Relaxed point defects in NiPdSi2 (P21/m)

Each is one defect in a periodic cell, named by the atoms that it adds and removes. Nearby atoms may have rearranged, and its site needn't be the most stable one. Unless it was free, the lattice is the bulk crystal's, which may come from another functional.

One interstitial Na atom (NaNi16Pd16Si32), relaxed in r2SCAN with the lattice free:
65
Lattice="-5.3419 -6.8345 -5.9896 5.3419 -6.8346 5.9896 -5.4267 6.8346 5.96" pbc="T T T"
Ni -5.31 -5.803 -4.339
Si -4.034 -7.691 -3.51
Si -3.843 -4.316 -3.37
Ni -5.405 -4.056 -1.762
Pd -2.706 -7.691 -1.222
Pd -2.708 -4.327 -1.141
Si -4.485 -2.469 -0.376
Si -4.584 -5.742 -0.301
Si -0.844 -10.954 0.405
Si -0.913 -7.691 0.448
Si -0.844 -4.428 0.405
Si -0.794 -0.857 0.382
Si -6.299 -4.178 0.538
Si -6.278 -0.857 0.52
Pd -2.693 -9.372 1.217
Pd -2.693 -6.011 1.217
Pd -8.109 -2.532 1.208
Pd -2.651 -2.519 1.169
Pd -8.109 0.819 1.208
Pd -2.651 0.806 1.169
Ni 0.032 -2.745 1.65
Ni 0.002 -9.297 1.869
Ni 0.002 -6.085 1.869
Ni -5.35 -2.533 1.914
Ni -5.35 0.819 1.914
Ni -5.26 -5.593 1.991
Si 1.662 -7.691 2.521
Si -3.826 -7.691 2.577
Si -3.691 -4.155 2.606
Si 1.498 -4.232 2.62
Si -3.773 -0.857 2.559
Si -3.691 2.442 2.606
Ni -1.118 -0.857 2.7
Si -1.512 -2.886 3.428
Si -7.049 -2.537 3.432
Si -7.049 0.823 3.432
Si -1.512 1.172 3.428
Si -1.638 -9.308 3.464
Si -1.638 -6.074 3.464
Ni -5.429 -4.109 4.136
Ni -5.442 -0.857 4.119
Ni -5.429 2.396 4.136
Ni -0.013 -7.691 4.158
Ni -0.063 -4.492 4.228
Si 0.062 -0.857 4.595
Pd -2.774 -7.691 4.85
Pd 2.685 -7.691 4.81
Pd 2.634 -4.221 4.849
Pd -2.718 -0.857 4.776
Pd -2.741 -4.34 4.863
Pd -2.741 2.626 4.863
Si -4.6 -5.916 5.429
Si -4.6 4.203 5.429
Si -4.474 -2.48 5.528
Si -4.474 0.767 5.528
Si 0.857 -6.079 5.614
Si 0.758 -2.805 5.689
Si -0.958 -4.37 6.528
Na -0.984 -0.857 7.078
Pd -2.789 -2.756 7.228
Pd -2.789 1.043 7.228
Ni 0.081 -2.955 7.981
Si -1.614 -2.65 9.451
Si -1.614 0.936 9.451
Ni -0.126 -0.857 10.085
